Relaxed structures from a DFT study of B on Si's site at the C core of the basal 90° Shockley partial in SiC (P63mc)

They can include metastable forms and reference structures, such as a clean host or a free molecule. Learned potentials proposed many of the starting structures, and made any amorphous part.

The defect in the dipole's cell (BC448Si447, charge -1), relaxed in r2SCAN:
896
Lattice="19.5527 -20.1928 -1.5565 17.7566 20.1928 1.5522 0 0 12.3107" pbc="T T T"
C 8.885 -5.495 -0.072
C 17.58 -17.965 -0.013
Si 19.373 -17.343 -0.008
C 19.456 -15.449 -0.01
Si 15.939 -14.794 -0.011
Si 21.245 -14.826 -0.01
C 15.969 -12.904 -0.011
C 21.283 -12.922 -0.012
Si 14.204 -12.272 -0.011
Si 19.512 -12.288 -0.011
Si 24.854 -12.313 -0.019
C 14.202 -10.4 -0.013
C 19.519 -10.395 -0.011
C 24.865 -10.399 -0.013
Si 12.426 -9.785 -0.015
Si 17.74 -9.764 -0.011
Si 23.083 -9.757 -0.012
Si 28.433 -9.762 -0.015
C 12.407 -7.912 -0.022
C 17.718 -7.872 -0.01
C 23.075 -7.845 -0.009
C 28.442 -7.832 -0.008
Si 8.88 -7.341 -0.04
Si 14.164 -7.277 -0.014
Si 19.486 -7.24 -0.009
Si 24.857 -7.199 -0.008
Si 30.235 -7.206 -0.016
C 14.123 -5.402 -0.013
C 19.433 -5.35 -0.008
C 24.828 -5.286 -0.003
C 30.261 -5.288 -0.02
Si 10.638 -4.877 -0.025
Si 5.418 -4.807 -0.027
Si 15.865 -4.746 -0.009
Si 21.197 -4.706 -0.009
Si 32.083 -4.69 -0.011
Si 26.618 -4.619 0.032
C 10.649 -3.051 -0.014
C 5.508 -2.924 -0.032
C 15.761 -2.856 -0.003
C 21.082 -2.811 -0.011
C 32.165 -2.783 -0.016
Si 13.967 -2.254 -0.007
Si 3.808 -2.24 0.004
Si 19.26 -2.198 -0.006
Si 24.639 -2.116 0.013
Si 30.377 -2.108 -0.028
C 13.782 -0.366 0.027
C 19.054 -0.312 -0.003
C 36.014 -0.303 -0.005
C 26.563 -2.684 0.092
C 4.061 -0.347 0.07
Si 5.945 0.236 0.117
Si 11.986 0.225 0.07
Si 27.169 0.537 0.372
Si 9.406 0.194 1.199
C 8.076 -3.025 1.348
Si 25.077 0.534 1.404
C 8.968 2.092 1.416
C 20.234 -17.981 1.534
C 22.121 -15.467 1.53
C 16.806 -15.432 1.528
Si 23.923 -14.855 1.523
Si 18.585 -14.808 1.528
C 13.325 -12.881 1.528
C 18.622 -12.912 1.527
C 23.954 -12.941 1.522
Si 16.855 -12.28 1.527
Si 22.179 -12.297 1.526
C 11.547 -10.408 1.526
C 16.858 -10.397 1.527
C 22.19 -10.395 1.527
C 27.539 -10.41 1.523
Si 9.77 -9.801 1.523
Si 15.081 -9.773 1.526
Si 20.407 -9.762 1.528
Si 25.76 -9.756 1.526
C 9.761 -7.938 1.509
C 15.059 -7.891 1.525
C 20.389 -7.862 1.53
C 25.761 -7.832 1.53
Si 11.524 -7.318 1.524
Si 16.819 -7.254 1.528
Si 22.165 -7.226 1.53
Si 27.549 -7.189 1.535
C 6.258 -5.455 1.514
C 11.504 -5.46 1.526
C 16.767 -5.369 1.53
C 22.116 -5.331 1.532
C 27.556 -5.268 1.547
Si 8.031 -4.871 1.45
Si 13.234 -4.783 1.527
Si 18.52 -4.725 1.531
Si 23.89 -4.676 1.534
Si 29.385 -4.656 1.533
C 2.898 -2.87 1.539
C 13.161 -2.894 1.54
C 18.406 -2.832 1.533
C 23.773 -2.782 1.536
C 29.455 -2.759 1.534
Si 6.38 -2.36 1.519
Si 11.386 -2.311 1.518
Si 16.599 -2.217 1.539
Si 21.934 -2.175 1.533
Si 33.121 -2.173 1.528
C 21.691 -0.293 1.531
C 33.363 -0.281 1.501
Si 19.89 0.328 1.54
Si 35.166 0.336 1.525
Si 29.927 0.395 1.525
C 19.724 2.22 1.542
Si 5.188 2.791 1.544
Si 10.751 2.752 1.516
Si 16.15 2.82 1.546
Si 21.467 2.865 1.54
Si 31.859 2.894 1.544
C 5.25 4.695 1.536
C 10.688 4.659 1.532
C 16.067 4.712 1.543
C 21.395 4.749 1.545
C 31.921 4.78 1.544
Si 7.059 5.302 1.508
Si 12.468 5.313 1.54
Si 17.836 5.355 1.543
Si 28.425 5.459 1.549
C 7.078 7.228 1.527
C 12.443 7.226 1.541
C 17.798 7.251 1.543
C 23.118 7.282 1.548
C 28.425 7.322 1.543
Si 10.654 7.852 1.538
Si 16.012 7.87 1.543
Si 21.342 7.889 1.545
Si 26.65 7.918 1.548
C 10.658 9.772 1.542
C 16.007 9.765 1.544
C 21.329 9.766 1.543
C 26.643 9.776 1.539
Si 14.23 10.402 1.544
Si 19.559 10.398 1.544
Si 24.867 10.387 1.539
C 14.252 12.309 1.547
C 19.574 12.288 1.545
C 24.865 12.252 1.534
Si 16.042 12.93 1.547
Si 21.351 12.902 1.541
C 16.098 14.824 1.55
C 21.394 14.782 1.542
Si 17.897 15.45 1.55
Si 27.661 -2.093 1.608
C 11.157 -0.421 1.596
C 1.349 -0.317 1.551
C 16.389 -0.331 1.558
Si 3.16 0.299 1.567
Si 14.565 0.283 1.583
C 3.356 2.193 1.551
C 14.381 2.178 1.55
C 30.083 2.288 1.559
C 24.91 2.386 1.552
Si 26.662 2.992 1.603
C 26.664 4.846 1.574
Si 23.146 5.404 1.552
C 18.009 17.346 1.556
Si 16.262 17.994 1.553
C 28.156 -0.239 1.738
C 6.749 -0.523 1.759
C 8.28 -0.529 2.476
Si 8.807 -2.361 2.906
Si 8.881 -7.333 3.045
C 8.875 -5.476 3.02
Si 10.614 -4.827 3.048
Si 24.68 -2.12 3.045
C 24.409 -0.237 3.001
C 30.821 -0.249 3.015
Si 22.551 0.36 3.049
Si 7.946 2.712 2.974
C 7.955 4.639 3.028
C 17.576 -17.964 3.066
Si 19.369 -17.342 3.07
C 19.453 -15.448 3.067
Si 15.949 -14.781 3.067
Si 21.243 -14.824 3.067
C 15.976 -12.896 3.067
C 21.282 -12.921 3.065
Si 14.207 -12.274 3.068
Si 19.511 -12.288 3.067
Si 24.856 -12.315 3.059
C 14.204 -10.403 3.067
C 19.518 -10.395 3.067
C 24.866 -10.4 3.064
Si 12.429 -9.79 3.064
Si 17.739 -9.765 3.067
Si 23.084 -9.757 3.066
Si 28.433 -9.762 3.065
C 12.414 -7.924 3.059
C 17.716 -7.873 3.068
C 23.075 -7.845 3.068
C 28.442 -7.831 3.074
Si 14.167 -7.28 3.063
Si 19.485 -7.241 3.069
Si 24.857 -7.2 3.069
Si 30.235 -7.206 3.076
C 14.128 -5.404 3.063
C 19.431 -5.351 3.071
C 24.83 -5.289 3.07
C 30.263 -5.289 3.085
Si 5.416 -4.816 3.065
Si 15.867 -4.744 3.07
Si 21.195 -4.708 3.07
Si 32.09 -4.697 3.075
Si 26.621 -4.621 3.076
C 5.504 -2.94 3.073
C 10.574 -2.936 3.054
C 15.765 -2.852 3.077
C 21.075 -2.816 3.071
C 32.184 -2.802 3.079
C 26.571 -2.688 3.079
Si 3.796 -2.249 3.081
Si 13.97 -2.247 3.085
Si 19.256 -2.199 3.074
Si 30.414 -2.112 3.071
C 3.977 -0.351 3.111
C 13.698 -0.365 3.141
C 19.043 -0.315 3.073
C 36.005 -0.302 3.076
Si 5.773 0.236 3.148
Si 0.51 0.319 3.094
Si 17.242 0.31 3.086
Si 32.566 0.361 3.053
C 6.071 2.129 3.069
C 11.662 2.119 3.088
C 17.069 2.204 3.082
C 22.353 2.246 3.082
C 32.711 2.255 3.077
C 27.527 2.377 3.149
Si 2.492 2.827 3.094
Si 13.45 2.78 3.09
Si 18.822 2.843 3.079
Si 24.069 2.93 3.102
Si 34.487 2.871 3.077
Si 29.277 2.999 3.094
C 13.377 4.681 3.081
C 18.74 4.73 3.081
C 24.03 4.801 3.101
C 29.3 4.851 3.083
Si 9.759 5.275 3.066
Si 15.155 5.334 3.083
Si 20.499 5.374 3.083
Si 25.782 5.446 3.108
Si 31.07 5.438 3.082
C 9.758 7.207 3.076
C 15.122 7.239 3.082
C 20.463 7.262 3.083
C 25.769 7.311 3.091
Si 7.978 7.86 3.07
Si 13.332 7.859 3.082
Si 18.683 7.879 3.082
Si 23.994 7.906 3.086
Si 29.309 7.922 3.082
C 13.332 9.767 3.084
C 18.673 9.765 3.082
C 23.983 9.771 3.08
Si 11.553 10.418 3.082
Si 16.9 10.4 3.083
Si 22.212 10.393 3.081
C 11.569 12.343 3.086
C 16.92 12.298 3.085
C 22.217 12.271 3.08
Si 18.703 12.919 3.084
Si 23.992 12.873 3.073
Si 13.368 12.951 3.085
C 18.757 14.808 3.087
C 13.413 14.851 3.086
Si 20.547 15.429 3.084
Si 15.226 15.467 3.088
C 15.332 17.366 3.09
Si 18.922 17.978 3.094
Si 11.816 0.216 3.191
Si 27.876 0.564 3.444
Si 8.345 0.203 4.302
C 8.064 -3.005 4.514
Si 29.971 0.54 4.473
C 8.798 2.078 4.507
C 20.232 -17.979 4.608
C 22.12 -15.465 4.604
C 16.804 -15.434 4.606
Si 23.922 -14.853 4.598
Si 18.584 -14.81 4.607
C 13.321 -12.888 4.607
C 18.622 -12.913 4.606
C 23.953 -12.939 4.598
Si 16.856 -12.28 4.607
Si 22.179 -12.297 4.603
C 11.548 -10.408 4.604
C 16.858 -10.396 4.607
C 22.19 -10.395 4.605
C 27.538 -10.411 4.6
Si 9.771 -9.803 4.6
Si 15.081 -9.771 4.605
Si 20.408 -9.761 4.606
Si 25.76 -9.755 4.604
C 9.762 -7.941 4.586
C 15.058 -7.889 4.604
C 20.391 -7.86 4.607
C 25.76 -7.83 4.608
Si 11.524 -7.317 4.59
Si 16.818 -7.254 4.607
Si 22.168 -7.223 4.607
Si 27.544 -7.179 4.614
C 6.259 -5.462 4.598
C 11.503 -5.456 4.582
C 16.766 -5.369 4.61
C 22.123 -5.325 4.609
C 27.534 -5.244 4.626
Si 8.023 -4.863 4.563
Si 13.241 -4.794 4.604
Si 18.52 -4.725 4.61
Si 23.901 -4.669 4.607
Si 29.339 -4.605 4.61
C 2.902 -2.865 4.625
C 13.176 -2.916 4.613
C 18.405 -2.833 4.614
C 23.807 -2.766 4.599
C 29.338 -2.63 4.606
Si 11.404 -2.363 4.63
Si 6.385 -2.302 4.617
Si 16.601 -2.217 4.619
Si 21.945 -2.173 4.603
Si 33.132 -2.174 4.609
C 1.365 -0.318 4.642
C 16.403 -0.331 4.624
C 21.691 -0.293 4.58
C 33.363 -0.282 4.607
Si 14.591 0.285 4.642
Si 19.888 0.327 4.602
Si 35.163 0.337 4.618
Si 25.117 0.387 4.6
C 3.37 2.186 4.636
C 14.396 2.18 4.624
C 19.719 2.22 4.617
C 24.957 2.285 4.633
C 30.141 2.39 4.622
Si 10.682 2.679 4.601
Si 5.208 2.775 4.631
Si 16.158 2.823 4.622
Si 21.46 2.865 4.618
Si 31.892 2.937 4.618
C 10.655 4.619 4.611
C 5.257 4.684 4.617
C 16.071 4.714 4.62
C 21.392 4.751 4.621
C 26.662 4.833 4.65
C 31.94 4.809 4.619
Si 7.066 5.288 4.59
Si 12.45 5.293 4.617
Si 17.839 5.356 4.621
Si 23.14 5.417 4.628
Si 28.425 5.449 4.632
C 7.08 7.22 4.606
C 12.435 7.215 4.618
C 17.799 7.252 4.621
C 23.114 7.291 4.625
C 28.425 7.317 4.624
Si 10.652 7.852 4.615
Si 16.013 7.87 4.621
Si 21.339 7.892 4.622
Si 26.651 7.917 4.627
C 10.657 9.772 4.619
C 16.007 9.766 4.621
C 21.327 9.767 4.62
C 26.643 9.776 4.616
Si 14.23 10.404 4.622
Si 19.558 10.398 4.622
Si 24.868 10.388 4.617
C 14.252 12.312 4.624
C 19.572 12.287 4.623
C 24.866 12.256 4.612
Si 16.043 12.931 4.624
Si 21.349 12.9 4.621
C 16.098 14.825 4.626
C 21.392 14.779 4.622
Si 17.898 15.452 4.627
C 18.011 17.35 4.633
Si 16.26 17.994 4.63
Si 27.379 -2.064 4.674
C 6.596 -0.405 4.69
Si 3.189 0.294 4.67
Si 26.668 2.973 4.676
C 11.022 -0.533 4.838
C 26.893 -0.233 4.799
C 9.483 -0.56 5.524
Si 8.968 -2.391 6.021
C 17.58 -17.965 6.142
Si 19.373 -17.343 6.147
C 19.455 -15.449 6.146
Si 15.939 -14.794 6.145
Si 21.245 -14.825 6.145
C 15.969 -12.904 6.144
C 21.283 -12.921 6.143
Si 14.204 -12.272 6.144
Si 19.512 -12.288 6.144
Si 24.854 -12.313 6.137
C 14.202 -10.4 6.143
C 19.519 -10.395 6.144
C 24.865 -10.399 6.142
Si 12.426 -9.785 6.143
Si 17.74 -9.764 6.145
Si 23.083 -9.757 6.144
Si 28.433 -9.763 6.14
C 12.407 -7.913 6.138
C 17.718 -7.872 6.145
C 23.075 -7.845 6.146
C 28.442 -7.832 6.147
Si 8.88 -7.342 6.125
Si 14.164 -7.278 6.144
Si 19.486 -7.24 6.146
Si 24.857 -7.199 6.147
Si 30.235 -7.206 6.139
C 8.885 -5.496 6.1
C 14.123 -5.403 6.148
C 19.433 -5.35 6.148
C 30.261 -5.288 6.135
Si 10.639 -4.879 6.139
Si 5.42 -4.808 6.14
Si 21.197 -4.706 6.147
Si 32.083 -4.69 6.144
C 10.653 -3.054 6.146
C 21.082 -2.811 6.145
C 32.165 -2.783 6.139
Si 30.377 -2.108 6.127
C 24.232 -0.261 6.104
C 30.643 -0.216 6.08
Si 22.487 0.35 6.13
Si 32.499 0.371 6.125
C 11.688 2.121 6.143
Si 7.956 2.709 6.099
C 7.959 4.639 6.128
Si 9.759 5.277 6.146
Si 7.978 7.859 6.148
C 24.828 -5.286 6.153
Si 15.865 -4.746 6.15
Si 26.618 -4.619 6.187
C 5.513 -2.926 6.152
C 15.762 -2.856 6.159
C 26.563 -2.684 6.247
Si 13.968 -2.254 6.166
Si 3.811 -2.241 6.175
Si 19.26 -2.198 6.15
Si 24.639 -2.116 6.168
C 13.782 -0.365 6.183
C 4.062 -0.348 6.229
C 19.054 -0.312 6.153
C 36.014 -0.304 6.15
Si 11.984 0.225 6.23
Si 0.505 0.321 6.168
Si 17.237 0.31 6.167
C 6.102 2.133 6.187
C 17.067 2.204 6.163
C 22.345 2.246 6.152
C 32.699 2.257 6.156
C 27.514 2.353 6.228
Si 2.489 2.831 6.168
Si 13.461 2.792 6.154
Si 18.822 2.84 6.159
Si 24.064 2.934 6.155
Si 29.268 2.947 6.176
Si 34.483 2.868 6.159
C 13.381 4.688 6.156
C 18.74 4.729 6.16
C 24.027 4.802 6.159
C 29.293 4.82 6.169
Si 15.158 5.337 6.157
Si 20.499 5.373 6.161
Si 25.782 5.444 6.181
Si 31.063 5.427 6.16
C 9.759 7.209 6.153
C 15.123 7.24 6.159
C 20.463 7.262 6.161
C 25.769 7.31 6.167
Si 13.333 7.857 6.157
Si 18.683 7.879 6.161
Si 23.993 7.905 6.163
Si 29.309 7.923 6.16
C 13.334 9.765 6.159
C 18.672 9.765 6.161
C 23.983 9.77 6.158
Si 11.555 10.413 6.159
Si 16.899 10.4 6.161
Si 22.212 10.392 6.159
C 11.575 12.332 6.163
C 16.92 12.298 6.163
C 22.218 12.27 6.158
Si 13.37 12.948 6.165
Si 18.703 12.92 6.162
Si 23.993 12.869 6.154
C 13.419 14.848 6.168
C 18.757 14.81 6.165
Si 20.547 15.431 6.165
Si 15.228 15.466 6.166
C 15.338 17.364 6.169
Si 18.924 17.979 6.177
Si 5.95 0.227 6.292
Si 27.169 0.537 6.527
Si 9.398 0.161 7.386
Si 8.043 -4.843 7.637
C 8.131 -2.998 7.629
Si 25.077 0.534 7.56
C 8.962 2.073 7.578
C 20.233 -17.98 7.689
C 22.12 -15.467 7.685
C 16.806 -15.432 7.683
Si 23.922 -14.855 7.678
Si 18.585 -14.808 7.683
C 13.325 -12.882 7.684
C 18.622 -12.912 7.683
C 23.954 -12.94 7.677
Si 16.856 -12.28 7.682
Si 22.179 -12.297 7.681
C 11.548 -10.41 7.682
C 16.858 -10.397 7.682
C 22.19 -10.395 7.683
C 27.539 -10.409 7.679
Si 9.771 -9.804 7.679
Si 15.081 -9.773 7.682
Si 20.407 -9.762 7.684
Si 25.76 -9.756 7.681
C 9.762 -7.944 7.667
C 15.06 -7.892 7.681
C 20.389 -7.862 7.685
C 25.761 -7.832 7.685
Si 11.522 -7.314 7.684
Si 16.819 -7.254 7.684
Si 22.165 -7.226 7.685
Si 27.549 -7.189 7.69
C 6.264 -5.452 7.674
C 11.499 -5.457 7.689
C 16.768 -5.37 7.687
C 22.116 -5.331 7.687
C 27.556 -5.268 7.703
Si 13.226 -4.78 7.687
Si 18.521 -4.725 7.687
Si 23.89 -4.676 7.689
Si 29.385 -4.656 7.689
C 2.893 -2.871 7.698
C 13.141 -2.893 7.704
C 18.407 -2.832 7.69
C 23.773 -2.782 7.691
C 29.455 -2.759 7.689
Si 6.423 -2.367 7.71
Si 11.345 -2.311 7.71
Si 16.6 -2.216 7.697
Si 21.934 -2.175 7.688
Si 33.12 -2.173 7.683
C 11.162 -0.417 7.748
C 1.349 -0.317 7.707
C 16.389 -0.33 7.714
C 21.691 -0.293 7.686
C 33.362 -0.281 7.657
Si 3.162 0.299 7.725
Si 14.563 0.284 7.739
Si 19.89 0.328 7.696
Si 35.165 0.336 7.68
Si 29.927 0.395 7.68
C 3.355 2.193 7.707
C 14.381 2.179 7.706
C 19.724 2.22 7.697
C 30.083 2.288 7.714
C 24.91 2.386 7.707
Si 10.745 2.743 7.673
Si 5.187 2.79 7.702
Si 16.15 2.82 7.701
Si 21.467 2.865 7.696
Si 31.859 2.894 7.7
C 5.25 4.695 7.692
C 10.685 4.653 7.687
C 16.067 4.712 7.698
C 21.395 4.749 7.701
C 26.664 4.846 7.729
C 31.921 4.78 7.699
Si 7.059 5.301 7.666
Si 12.466 5.311 7.695
Si 17.836 5.355 7.698
Si 23.146 5.404 7.707
Si 28.425 5.459 7.704
C 7.078 7.227 7.683
C 12.443 7.225 7.696
C 17.798 7.251 7.699
C 23.118 7.282 7.703
C 28.425 7.322 7.698
Si 10.654 7.851 7.694
Si 16.012 7.869 7.699
Si 21.342 7.889 7.7
Si 26.65 7.918 7.704
C 10.658 9.772 7.698
C 16.007 9.765 7.7
C 21.329 9.765 7.698
C 26.643 9.776 7.694
Si 14.23 10.402 7.7
Si 19.559 10.398 7.699
Si 24.867 10.387 7.696
C 14.252 12.309 7.702
C 19.574 12.287 7.7
C 24.865 12.252 7.691
Si 16.042 12.93 7.702
Si 21.351 12.902 7.699
C 16.098 14.824 7.705
C 21.395 14.782 7.7
Si 17.897 15.45 7.705
C 18.009 17.346 7.711
Si 16.262 17.994 7.708
Si 27.661 -2.093 7.763
Si 26.662 2.992 7.758
C 6.771 -0.535 7.92
C 28.156 -0.239 7.893
C 8.334 -0.642 8.655
B 8.789 -2.384 9.04
Si 7.946 2.703 9.132
C 17.576 -17.964 9.222
Si 19.369 -17.342 9.225
C 19.453 -15.448 9.223
Si 15.95 -14.781 9.223
Si 21.243 -14.824 9.222
C 15.976 -12.897 9.223
C 21.282 -12.921 9.22
Si 14.207 -12.275 9.224
Si 19.511 -12.288 9.222
Si 24.856 -12.315 9.214
C 14.205 -10.403 9.222
C 19.519 -10.396 9.223
C 24.866 -10.4 9.22
Si 12.428 -9.79 9.22
Si 17.739 -9.765 9.222
Si 23.084 -9.757 9.222
Si 28.433 -9.762 9.22
C 12.414 -7.924 9.214
C 17.717 -7.873 9.223
C 23.075 -7.845 9.224
C 28.442 -7.831 9.23
Si 8.881 -7.336 9.202
Si 14.167 -7.279 9.218
Si 19.485 -7.241 9.224
Si 24.858 -7.2 9.224
Si 30.235 -7.207 9.231
C 8.876 -5.495 9.176
C 14.127 -5.405 9.219
C 19.431 -5.352 9.226
C 24.831 -5.289 9.225
C 30.263 -5.289 9.24
Si 5.415 -4.813 9.22
Si 10.585 -4.787 9.2
Si 15.864 -4.744 9.226
Si 21.195 -4.708 9.226
Si 32.09 -4.697 9.23
Si 26.621 -4.621 9.231
C 5.495 -2.942 9.228
C 10.444 -2.896 9.201
C 15.761 -2.852 9.233
C 21.076 -2.816 9.226
C 32.184 -2.802 9.235
C 26.571 -2.688 9.234
Si 3.797 -2.248 9.236
Si 13.962 -2.247 9.239
Si 19.257 -2.199 9.229
Si 24.68 -2.12 9.2
Si 30.414 -2.112 9.226
C 19.044 -0.315 9.228
C 36.004 -0.302 9.231
C 24.409 -0.238 9.157
C 30.821 -0.249 9.171
Si 0.51 0.32 9.249
Si 17.242 0.311 9.241
Si 22.551 0.36 9.205
Si 32.565 0.361 9.208
C 6.07 2.128 9.224
C 11.663 2.12 9.243
C 17.069 2.205 9.238
C 22.353 2.246 9.237
C 32.711 2.255 9.232
Si 2.491 2.828 9.249
Si 13.449 2.78 9.245
Si 18.822 2.843 9.235
Si 34.487 2.871 9.232
Si 29.277 2.999 9.249
C 7.955 4.636 9.184
C 13.376 4.681 9.236
C 18.74 4.73 9.236
C 29.3 4.851 9.238
Si 9.757 5.273 9.221
Si 15.155 5.334 9.238
Si 20.499 5.374 9.238
Si 31.07 5.437 9.238
C 9.758 7.206 9.231
C 15.122 7.239 9.238
C 20.463 7.263 9.238
C 25.769 7.311 9.246
Si 7.978 7.859 9.226
Si 13.332 7.858 9.237
Si 18.683 7.879 9.237
Si 23.994 7.905 9.241
Si 29.309 7.921 9.238
C 13.332 9.767 9.239
C 18.673 9.765 9.238
C 23.983 9.769 9.235
Si 11.553 10.418 9.237
Si 16.899 10.399 9.238
Si 22.213 10.394 9.237
C 11.569 12.343 9.241
C 16.92 12.298 9.24
C 22.219 12.272 9.236
Si 18.703 12.919 9.24
Si 23.996 12.877 9.231
Si 13.368 12.951 9.24
C 18.756 14.808 9.242
C 13.413 14.851 9.241
Si 20.545 15.429 9.241
Si 15.225 15.467 9.243
C 15.331 17.366 9.244
C 13.697 -0.363 9.296
C 3.982 -0.35 9.265
Si 5.789 0.23 9.299
Si 11.811 0.217 9.345
C 27.527 2.377 9.304
Si 24.069 2.93 9.257
C 24.03 4.8 9.257
Si 25.782 5.446 9.263
Si 18.919 17.979 9.25
Si 27.876 0.564 9.6
Si 8.361 0.157 10.423
C 8.105 -2.972 10.544
Si 29.971 0.54 10.629
C 9.764 -7.946 10.74
Si 11.521 -7.31 10.74
C 6.264 -5.456 10.75
C 11.496 -5.449 10.729
Si 8.03 -4.827 10.687
Si 11.362 -2.363 10.744
Si 6.419 -2.305 10.736
C 21.691 -0.293 10.736
C 8.8 2.064 10.657
Si 7.066 5.288 10.744
C 20.232 -17.979 10.763
C 22.12 -15.465 10.76
C 16.804 -15.434 10.762
Si 23.922 -14.853 10.753
Si 18.584 -14.81 10.763
C 13.322 -12.889 10.762
C 18.622 -12.913 10.762
C 23.953 -12.939 10.753
Si 16.856 -12.28 10.762
Si 22.179 -12.297 10.758
C 11.548 -10.41 10.758
C 16.858 -10.397 10.762
C 22.19 -10.395 10.76
C 27.538 -10.411 10.756
Si 9.772 -9.805 10.754
Si 15.081 -9.771 10.76
Si 20.408 -9.761 10.761
Si 25.76 -9.755 10.759
C 15.059 -7.889 10.759
C 20.391 -7.86 10.762
C 25.76 -7.83 10.764
Si 16.819 -7.254 10.761
Si 22.168 -7.223 10.763
Si 27.544 -7.179 10.769
C 16.767 -5.37 10.764
C 22.123 -5.325 10.764
C 27.534 -5.244 10.781
Si 13.232 -4.791 10.754
Si 18.52 -4.725 10.765
Si 23.901 -4.669 10.762
Si 29.339 -4.605 10.765
C 2.895 -2.865 10.776
C 13.153 -2.914 10.757
C 18.406 -2.833 10.768
C 23.807 -2.766 10.755
C 29.338 -2.63 10.761
Si 16.601 -2.217 10.771
Si 21.946 -2.173 10.758
Si 33.131 -2.174 10.765
Si 27.379 -2.064 10.83
C 6.603 -0.407 10.841
C 1.365 -0.317 10.796
C 16.403 -0.33 10.779
C 33.363 -0.282 10.763
Si 3.19 0.295 10.82
Si 14.59 0.286 10.795
Si 19.889 0.328 10.757
Si 35.163 0.337 10.773
Si 25.117 0.387 10.756
C 3.37 2.188 10.791
C 14.397 2.181 10.779
C 19.719 2.22 10.772
C 24.957 2.284 10.788
C 30.141 2.39 10.777
Si 10.678 2.675 10.754
Si 5.207 2.776 10.783
Si 16.158 2.824 10.777
Si 21.46 2.865 10.773
Si 31.892 2.937 10.774
Si 26.668 2.973 10.832
C 10.655 4.617 10.767
C 5.257 4.685 10.772
C 16.071 4.714 10.775
C 21.392 4.751 10.777
C 26.662 4.833 10.805
C 31.94 4.809 10.775
Si 12.45 5.293 10.772
Si 17.839 5.356 10.776
Si 23.14 5.417 10.783
Si 28.425 5.448 10.787
C 7.08 7.22 10.76
C 12.435 7.215 10.774
C 17.799 7.252 10.776
C 23.114 7.29 10.78
C 28.425 7.315 10.779
Si 10.652 7.852 10.77
Si 16.013 7.87 10.776
Si 21.34 7.892 10.778
Si 26.651 7.916 10.782
C 10.657 9.772 10.775
C 16.007 9.765 10.777
C 21.328 9.768 10.776
C 26.643 9.774 10.772
Si 14.23 10.404 10.777
Si 19.558 10.398 10.777
Si 24.868 10.387 10.773
C 14.252 12.312 10.779
C 19.572 12.287 10.778
C 24.866 12.253 10.768
Si 16.042 12.931 10.779
Si 21.35 12.901 10.776
C 16.097 14.825 10.781
C 21.39 14.778 10.777
Si 17.896 15.452 10.782
C 18.007 17.35 10.788
Si 16.258 17.995 10.785
C 11.021 -0.528 10.993
C 26.893 -0.233 10.955
C 9.485 -0.551 11.683
Si 8.968 -2.39 12.074
C 30.643 -0.216 12.235
Si 7.959 2.708 12.241
C 24.232 -0.261 12.259
Si 0.505 0.321 12.323
Si 17.237 0.31 12.321
Si 22.487 0.35 12.285
Si 32.499 0.371 12.281
C 6.102 2.137 12.339
C 11.689 2.121 12.299
C 17.067 2.204 12.318
C 22.345 2.246 12.308
C 32.699 2.257 12.311
Si 2.489 2.831 12.323
Si 13.461 2.792 12.309
Si 18.822 2.84 12.315
Si 24.064 2.934 12.311
Si 29.268 2.947 12.332
Si 34.483 2.868 12.314
C 7.959 4.64 12.281
C 13.381 4.688 12.312
C 18.74 4.729 12.315
C 24.027 4.802 12.315
C 29.293 4.82 12.325
Si 9.759 5.278 12.3
Si 15.158 5.337 12.312
Si 20.5 5.373 12.316
Si 25.782 5.443 12.337
Si 31.063 5.426 12.316
C 9.759 7.209 12.308
C 15.123 7.24 12.314
C 20.463 7.262 12.316
C 25.769 7.309 12.323
Si 7.978 7.86 12.303
Si 13.333 7.858 12.312
Si 18.683 7.879 12.316
Si 23.993 7.905 12.319
Si 29.309 7.922 12.315
C 13.334 9.765 12.314
C 18.672 9.765 12.316
C 23.983 9.769 12.313
Si 11.555 10.413 12.314
Si 16.899 10.399 12.316
Si 22.213 10.394 12.314
C 11.575 12.332 12.319
C 16.92 12.298 12.318
C 22.22 12.272 12.313
Si 13.37 12.948 12.32
Si 18.703 12.92 12.317
Si 23.996 12.876 12.306
C 13.419 14.848 12.323
C 18.756 14.809 12.32
Si 20.545 15.432 12.318
Si 15.228 15.466 12.322
C 15.337 17.364 12.325
Si 18.921 17.98 12.33
C 27.514 2.353 12.383
